Relaxed structures from a DFT study of these cases:
- an O vacancy with added 2 H near the interface of HfO2/SiO2 on Si0.75Ge0.25(001) strained to Si
- an O vacancy near the interface of HfO2/SiO2 on Si0.75Ge0.25(001) strained to Si

They can include metastable forms and reference structures, such as a clean host or a free molecule. Learned potentials proposed many of the starting structures, and made any amorphous part.

A periodic cell (Ge22H6Hf33O129Si100, charge +1, net moment 1 μB), relaxed in HSE06:
290
Lattice="10.8885 0 0 0 10.8885 0 1.0626 -0.3853 38.1647" pbc="T T T"
O 2.776 2.738 0.112
Si 3.984 3.827 0.241
O 8.239 8.117 0.159
Si 9.412 9.238 0.218
Si 1.533 1.715 0.331
Si 1.925 7.025 0.3
Si 3.984 9.36 0.264
Si 7.139 6.955 0.402
Si 7.431 1.768 0.498
Si 9.058 3.53 0.49
Ge 2.75 0.02 1.537
Si 0.166 8.094 1.503
Si 8.438 0.015 1.636
Si 5.601 2.732 1.614
Si 2.995 5.473 1.638
Ge 5.498 8.143 1.606
Ge 8.221 5.35 1.728
Ge 10.872 2.711 1.754
Si 4.209 1.335 2.925
Si 9.723 6.747 2.947
Ge 6.922 9.579 2.941
Ge 1.466 4.179 2.973
Si 1.434 9.485 2.957
Si 6.83 4.055 3.125
Si 4.253 6.775 3.099
Si 9.682 1.256 3.167
Si 5.516 -0.005 4.347
Ge 2.831 2.694 4.322
Ge 8.294 8.111 4.305
Si 2.819 8.161 4.347
Si 8.254 2.672 4.406
Si 10.992 5.462 4.411
Si 5.559 5.434 4.493
Si 0.166 10.798 4.45
Si 6.873 1.323 5.714
Si 4.154 4.064 5.737
Si 9.635 4.054 5.75
Si 1.464 6.812 5.717
Si 4.186 9.51 5.738
Si 9.627 9.468 5.721
Si 1.49 1.329 5.772
Si 6.942 6.793 5.796
Ge 8.243 -0.057 7.081
Si 2.861 0.001 7.126
Ge 5.495 2.669 7.089
Si 10.992 2.687 7.12
Ge 2.797 5.43 7.108
Si 8.305 5.427 7.13
Ge 10.942 8.095 7.112
Si 5.545 8.151 7.128
Si 4.179 1.335 8.542
Si 9.62 1.309 8.454
Si 1.439 4.06 8.501
Ge 6.876 4.073 8.475
Si 4.19 6.773 8.487
Ge 1.43 9.528 8.463
Si 6.893 9.492 8.518
Si 9.614 6.747 8.556
Si 10.916 -0.041 9.846
Si 5.567 -0.012 9.879
Ge 8.224 2.623 9.856
Si 2.827 2.746 9.86
Si 5.498 5.412 9.869
Si 10.994 5.397 9.897
Ge 2.792 8.119 9.863
Si 8.241 8.128 9.884
Si 1.426 1.342 11.083
Si 9.597 4.012 11.163
Si 6.844 6.766 11.196
Si 4.179 9.525 11.158
Si 6.875 1.307 11.343
Si 4.181 4.076 11.304
Si 1.432 6.763 11.296
Si 9.582 9.495 11.273
Ge 2.815 0.047 12.458
Ge 10.924 2.597 12.496
Ge 8.22 5.361 12.526
Ge 5.454 8.124 12.566
Si 10.953 8.144 12.639
Si 8.222 -0.082 12.703
Si 5.523 2.693 12.707
Si 2.861 5.497 12.667
Ge 1.435 4.021 13.835
Si 9.497 6.795 13.93
Si 1.522 9.538 13.863
Si 9.667 1.21 14.022
Si 4.14 1.298 14.009
Si 6.867 4.092 14.065
Si 4.145 6.865 14.14
Ge 6.802 9.45 14.095
Si 10.789 5.268 15.084
Si 2.529 2.474 15.212
Si 8.492 2.822 15.194
Si 7.697 7.556 15.193
Si 0.47 0.129 15.316
Si 5.97 5.929 15.297
Si 3.185 8.737 15.3
Si 4.954 10.389 15.29
O 1.448 1.367 15.754
O 9.661 4.059 15.764
H 0.544 5.816 16.289
O 3.047 3.292 16.513
O 8.139 2.173 16.649
H 5.287 -0.112 16.69
O 11.15 10.196 16.747
H 9.655 3.977 16.763
O 2.476 8.672 16.812
O 5.528 5.692 16.864
H 9.458 9.1 17.117
O 9.101 8.269 17.45
Si 1.377 9.454 17.726
O 6.584 3.637 18.044
Si 7.942 2.784 18.146
Si 2.72 3.516 18.079
O 1.204 4.129 18.237
Si 5.503 4.833 18.221
O 9.381 3.636 18.324
O 10.257 6.053 18.31
O 3.966 4.435 18.571
Si 10.015 7.621 18.627
O 0.545 8.403 18.634
O 2.128 10.495 18.695
O 2.835 2.119 18.845
Si 10.659 4.588 18.873
O 7.68 1.642 19.215
O 6.082 5.657 19.477
Si 2.2 0.901 19.679
O 9.187 7.746 20.013
O 0.677 1.354 20.05
O 6.816 10.141 20.165
O 10.737 4.612 20.446
Si 7.684 0.601 20.468
O 9.277 0.289 20.644
O 3.05 0.623 21.007
Si 6.457 5.23 21.002
Si 10.544 1.067 21.252
O 7.89 4.543 21.256
Hf 6.078 8.839 21.471
O 5.314 4.219 21.58
Si 9.262 8.013 21.598
O 6.469 6.685 21.721
O 7.196 1.247 21.848
O 3.267 5.793 21.841
O 4.241 8.232 21.986
O 10.349 9.035 22.008
O 10.117 2.416 22.118
Hf 9.736 4.453 22.1
O 2.91 3.172 22.318
O 1.63 7.787 22.3
O 7.881 8.573 22.324
Si 3.923 4.408 22.356
O 9.396 6.582 22.388
O 11.269 0.337 22.498
Si 3.083 7.241 22.528
O 5.512 10.263 22.764
Hf 3.195 1.079 22.936
O 11.33 4.82 23.352
Hf 0.82 9.284 23.378
O 2.73 9.995 23.455
Hf 7.6 6.655 23.586
Hf 6.654 0.86 23.728
O 4.944 1.928 23.755
O 1.683 1.863 23.944
O 3.887 4.625 24.012
O 6.513 5.006 24.015
Hf 10.525 1.568 24.153
O 8.484 1.991 24.214
O 8.901 4.854 24.165
O 3.406 7.256 24.202
O 5.92 7.616 24.282
Hf 4.517 9.229 24.35
Hf 1.909 3.866 24.39
Hf 10.47 6.061 24.927
O 11.536 7.846 24.858
O 10.724 10.632 24.915
O 8.784 7.457 25.008
O 6.292 10.168 25.088
Hf 7.542 3.608 25.228
Hf 5.078 5.913 25.187
O 3.78 0.329 25.295
O 11.062 3.077 25.454
O 6.623 1.686 25.715
O 1.423 5.504 25.652
Hf 4.579 2.183 25.909
O 2.774 3.035 26.095
O 5.623 4.008 26.12
Hf 2.21 7.329 26.217
O 3.761 8.782 26.231
O 6.753 6.255 26.51
O 3.795 6.029 26.695
O 8.667 9.773 26.717
O 9.843 5.998 26.803
Hf 6.888 -0.247 26.96
O 1.513 0.78 27.045
Hf 8.347 7.582 27
Hf 10.581 10.44 26.985
O 8.028 3.752 27.115
O 1.329 9.127 27.072
Hf 3.069 10.475 27.131
O 9.975 1.462 27.227
Hf 0.979 2.713 27.361
O 4.743 0.911 27.555
O 6.557 8.819 27.751
Hf 6.552 4.918 28.093
O 10.014 7.927 28.228
O 1.995 6.907 28.263
O 7.309 1.136 28.378
O 10.429 3.909 28.393
O 2.278 3.78 28.513
Hf 8.919 2.494 28.58
O 4.944 3.685 28.653
Hf 3.42 5.458 28.688
O 8.064 6.17 28.735
Hf 9.996 5.846 28.947
O 5.254 6.394 29.028
O 10.66 10.327 29.049
O 2.804 9.718 29.084
Hf 0.867 8.503 29.175
Hf 5.631 1.886 29.387
O 0.943 1.86 29.534
O 7.328 3.453 29.596
Hf 5.793 8.33 29.577
O 5.446 10.478 29.833
O 3.763 1.506 30.079
O 11.11 6.916 30.302
Hf 2.376 2.955 30.389
O 9.298 1.866 30.465
O 2.926 5.093 30.561
O 7.402 8.185 30.552
Hf 3.662 10.37 30.721
Hf 10.916 0.473 30.774
O 9.556 4.647 30.925
O 4.444 8.477 31.087
O 0.894 9.346 31.077
O 5.868 2.491 31.427
Hf 7.946 3.226 31.59
O 1.964 0.834 31.769
O 1.071 3.676 31.836
Si 10.591 4.484 32.142
Si 7.724 8.38 32.12
O 3.51 3.365 32.245
O 7.073 4.909 32.245
Hf 11.166 7.847 32.329
O 2.403 7.202 32.439
O 9.178 7.812 32.382
O 9.889 0.079 32.456
O 7.477 9.927 32.483
Hf 2.524 5.174 32.632
Si 4.835 2.583 32.687
O 7.816 1.68 32.807
O 11.247 5.793 32.802
O 6.51 7.57 32.93
O 3.222 9.823 32.882
O 4.261 1.097 33.042
Si 8.416 0.222 33.094
O 4.727 5.934 33.108
Hf 4.06 7.935 33.149
Si 2.75 0.456 33.163
O 9.761 3.566 33.233
Si 6.374 5.92 33.253
O 5.419 3.297 34.029
O 11.177 8.701 34.118
O 1.905 0.761 34.463
O 2.435 5.168 34.589
O 8.252 0.031 34.714
O 7.173 5.81 34.666
Si 9.962 3.4 34.895
O 3.416 7.572 35
O 11.488 2.857 35.233
O 8.775 2.465 35.425
O 9.612 4.873 35.44
O 9.248 7.425 35.416
O 3.464 2.496 35.498
Si 5.087 2.757 35.544
Si 10.738 8.105 35.539
Si 1.93 1.929 35.593
Si 8.469 6.024 35.624
Si 2.427 6.415 35.609
Si 7.781 1.205 35.712
O 6.171 1.533 35.661
O 11.814 6.956 35.892
O 5.403 3.735 36.811
O 10.771 9.166 36.798
O 1.818 1.223 37.043
O 2.803 5.816 37.077
O 7.831 5.946 37.112
O 8.071 0.736 37.219
H 5.693 9.546 37.219
H 10.617 3.575 37.337
O 3.913 7.893 37.982

A periodic cell (Ge22H6Hf33O129Si100), relaxed in HSE06:
290
Lattice="10.8885 0 0 0 10.8885 0 1.0626 -0.3853 38.1647" pbc="T T T"
O 2.831 2.758 0.106
Si 4.035 3.851 0.239
O 8.299 8.135 0.153
Si 9.466 9.264 0.214
Si 1.586 1.739 0.341
Si 1.987 7.06 0.299
Si 4.052 9.389 0.29
Si 7.193 6.981 0.412
Si 7.485 1.796 0.505
Si 9.118 3.561 0.506
Si 0.231 8.131 1.509
Si 8.499 0.044 1.642
Ge 2.811 0.051 1.558
Si 5.66 2.766 1.624
Si 3.054 5.503 1.64
Ge 5.568 8.175 1.636
Ge 8.284 5.384 1.746
Ge 10.936 2.745 1.771
Si 4.278 1.37 2.948
Ge 1.537 4.21 2.994
Si 9.793 6.785 2.965
Si 1.498 9.515 2.979
Ge 6.999 9.61 2.971
Si 6.894 4.086 3.144
Si 4.315 6.798 3.115
Si 9.746 1.285 3.181
Ge 8.383 8.155 4.343
Si 5.593 0.035 4.375
Ge 2.909 2.733 4.354
Si 8.325 2.707 4.427
Si 0.18 5.5 4.434
Si 2.891 8.193 4.37
Si 5.627 5.466 4.518
Si 0.236 10.835 4.474
Si 6.952 1.362 5.75
Si 1.566 1.365 5.798
Si 4.232 4.099 5.783
Si 9.712 4.09 5.775
Si 1.542 6.848 5.751
Si 7.021 6.826 5.817
Si 4.263 9.543 5.765
Si 9.714 9.515 5.774
Ge 8.329 -0.001 7.135
Ge 5.584 2.708 7.138
Si 2.943 0.04 7.156
Si 11.074 2.726 7.151
Ge 2.876 5.474 7.156
Si 8.385 5.467 7.161
Ge 11.042 8.141 7.164
Si 5.637 8.19 7.154
Si 9.714 1.369 8.518
Si 1.512 4.096 8.543
Ge 6.974 4.112 8.526
Si 4.295 6.815 8.525
Ge 1.539 9.569 8.527
Si 4.264 1.363 8.583
Si 9.692 6.793 8.591
Si 6.979 9.53 8.557
Si 5.661 0.021 9.93
Si 11.005 -0.003 9.9
Ge 8.335 2.7 9.938
Si 2.916 2.783 9.893
Si 11.062 5.44 9.937
Si 5.599 5.456 9.922
Ge 2.942 8.177 9.924
Si 8.332 8.18 9.933
Si 1.517 1.389 11.125
Si 4.28 4.104 11.341
Si 9.67 4.115 11.283
Si 1.54 6.81 11.283
Si 6.945 6.818 11.258
Si 9.666 9.54 11.342
Si 4.331 9.558 11.278
Si 6.982 1.336 11.382
Ge 2.911 0.092 12.509
Ge 11.015 2.646 12.54
Si 11.081 8.167 12.643
Si 5.636 2.72 12.739
Si 2.933 5.532 12.663
Ge 8.281 5.477 12.682
Ge 5.623 8.152 12.717
Si 8.297 -0.04 12.793
Ge 1.527 4.083 13.855
Si 1.591 9.586 13.886
Si 9.71 6.849 14.029
Si 4.263 1.323 14.05
Si 9.736 1.305 14.065
Si 6.945 4.092 14.145
Si 4.173 6.888 14.162
Ge 6.95 9.467 14.304
Si 2.638 2.531 15.194
Si 10.873 5.218 15.201
Si 0.53 0.199 15.321
Si 8.678 2.964 15.303
Si 3.218 8.757 15.341
Si 5.798 5.758 15.4
H 9.679 9.531 15.376
Si 5.013 10.4 15.377
Si 8.751 8.382 15.526
H 6.896 6.752 15.594
O 1.554 1.42 15.674
O 9.769 4.112 15.758
H 0.741 5.824 16.315
O 3.075 3.309 16.551
O 8.167 2.193 16.651
H 5.272 -0.067 16.783
O 2.466 8.652 16.828
O 11.282 10.381 16.801
O 5.202 5.48 16.901
O 8.807 7.958 17.132
Si 1.302 9.388 17.71
O 6.501 3.559 18.047
Si 2.616 3.368 18.099
Si 7.879 2.718 18.153
O 1.098 3.971 18.231
O 10.081 5.906 18.188
Si 5.346 4.663 18.274
O 11.182 8.284 18.332
Si 9.777 7.485 18.357
O 9.252 3.465 18.627
O 2.692 1.885 18.716
O 3.856 4.206 18.756
Si 10.533 4.475 18.811
O 2.013 10.223 18.902
O 7.475 1.509 19.122
O 5.959 5.565 19.469
Si 2.099 0.752 19.689
O 9.019 7.734 19.795
O 0.595 1.259 20.056
O 6.687 10.077 20.135
Si 7.551 0.551 20.408
O 10.739 4.69 20.386
O 9.147 0.264 20.593
O 2.968 0.607 21.034
Si 6.393 5.182 20.981
Si 10.411 1.027 21.215
O 7.833 4.527 21.258
Si 9.208 7.979 21.389
Hf 6.014 8.798 21.457
O 5.286 4.158 21.611
O 6.387 6.656 21.677
O 7.093 1.206 21.801
O 3.263 5.764 21.836
O 10.37 8.938 21.77
Hf 9.724 4.456 21.995
O 4.171 8.232 22.049
O 10.048 2.405 22.063
O 9.328 6.568 22.236
O 7.865 8.554 22.206
O 2.858 3.156 22.348
O 1.574 7.71 22.309
Si 3.895 4.374 22.368
O 11.055 0.272 22.497
Si 3.033 7.194 22.536
O 5.434 10.256 22.74
Hf 3.149 1.042 22.95
O 11.286 4.806 23.317
Hf 0.712 9.234 23.289
O 2.607 9.962 23.444
Hf 7.587 6.633 23.495
Hf 6.593 0.849 23.689
O 4.905 1.94 23.74
O 1.591 1.821 23.887
O 3.848 4.607 24.021
O 6.479 5.009 23.995
Hf 10.446 1.541 24.113
O 8.863 4.864 24.114
O 8.416 1.986 24.168
O 3.36 7.215 24.209
O 5.892 7.608 24.218
Hf 1.851 3.831 24.344
Hf 4.457 9.194 24.288
O 11.473 7.827 24.82
Hf 10.433 6.033 24.896
O 10.647 10.609 24.896
O 8.738 7.44 24.95
O 6.228 10.157 25.058
O 3.72 0.335 25.229
Hf 7.508 3.608 25.183
Hf 5.052 5.92 25.159
O 11.011 3.063 25.423
O 1.383 5.484 25.623
O 6.585 1.676 25.694
Hf 4.548 2.189 25.874
O 2.722 3.004 26.056
O 5.593 4.008 26.1
Hf 2.165 7.317 26.173
O 3.716 8.776 26.187
O 6.707 6.265 26.497
O 3.762 6.027 26.674
O 8.616 9.763 26.686
O 9.795 5.993 26.772
Hf 6.834 -0.248 26.92
Hf 8.309 7.577 26.949
O 1.464 0.77 27.018
O 1.288 9.117 27.035
Hf 10.535 10.425 26.951
O 7.993 3.751 27.078
Hf 3.027 10.469 27.073
O 9.936 1.452 27.206
Hf 0.942 2.707 27.323
O 4.7 0.894 27.511
O 6.511 8.82 27.726
Hf 6.517 4.913 28.064
O 1.949 6.898 28.23
O 9.981 7.928 28.186
O 7.267 1.134 28.348
O 10.393 3.908 28.366
Hf 8.88 2.492 28.545
O 2.247 3.779 28.482
O 4.914 3.675 28.632
Hf 3.384 5.463 28.655
O 8.032 6.168 28.712
Hf 9.963 5.851 28.911
O 5.222 6.391 29.011
O 2.778 9.714 29.035
O 10.629 10.323 29.03
Hf 0.838 8.504 29.139
Hf 5.601 1.876 29.366
O 0.925 1.861 29.52
O 7.302 3.457 29.574
Hf 5.771 8.329 29.553
O 5.409 10.48 29.814
O 3.735 1.503 30.06
O 11.072 6.929 30.275
O 9.273 1.864 30.432
Hf 2.359 2.964 30.363
O 2.897 5.099 30.537
O 7.382 8.209 30.536
Hf 10.897 0.477 30.744
Hf 3.614 10.362 30.685
O 9.546 4.64 30.916
O 0.906 9.35 31.046
O 4.416 8.477 31.059
O 5.858 2.487 31.408
Hf 7.933 3.231 31.563
O 1.95 0.837 31.761
O 1.067 3.678 31.824
Si 10.586 4.485 32.13
Si 7.718 8.398 32.101
O 3.513 3.379 32.222
O 7.075 4.913 32.245
Hf 11.164 7.855 32.304
O 9.883 0.086 32.437
O 2.401 7.205 32.422
O 9.175 7.835 32.358
O 7.471 9.941 32.483
Hf 2.52 5.179 32.617
Si 4.831 2.59 32.675
O 7.819 1.695 32.794
O 11.245 5.801 32.776
O 6.511 7.58 32.915
O 3.217 9.832 32.862
O 4.253 1.111 33.04
Si 8.416 0.236 33.087
O 4.734 5.944 33.102
Hf 4.059 7.944 33.124
Si 2.745 0.465 33.151
O 9.775 3.574 33.236
Si 6.382 5.931 33.25
O 5.426 3.302 34.015
O 11.185 8.703 34.098
O 1.918 0.773 34.464
O 2.444 5.189 34.577
O 8.267 0.052 34.709
O 7.187 5.832 34.664
Si 9.982 3.417 34.896
O 3.422 7.596 34.979
O 11.508 2.87 35.239
O 8.795 2.483 35.425
O 9.627 4.891 35.437
O 9.263 7.445 35.409
O 3.484 2.514 35.495
Si 5.107 2.773 35.539
Si 10.756 8.12 35.529
Si 1.952 1.94 35.597
Si 8.485 6.044 35.626
Si 2.444 6.437 35.6
Si 7.804 1.224 35.718
O 6.194 1.549 35.66
O 11.828 6.967 35.882
O 5.436 3.756 36.799
O 10.806 9.185 36.785
O 1.859 1.24 37.053
O 2.842 5.861 37.069
O 7.862 5.975 37.121
O 8.107 0.765 37.225
H 5.766 9.58 37.25
H 10.67 3.607 37.349
O 3.994 7.916 37.984
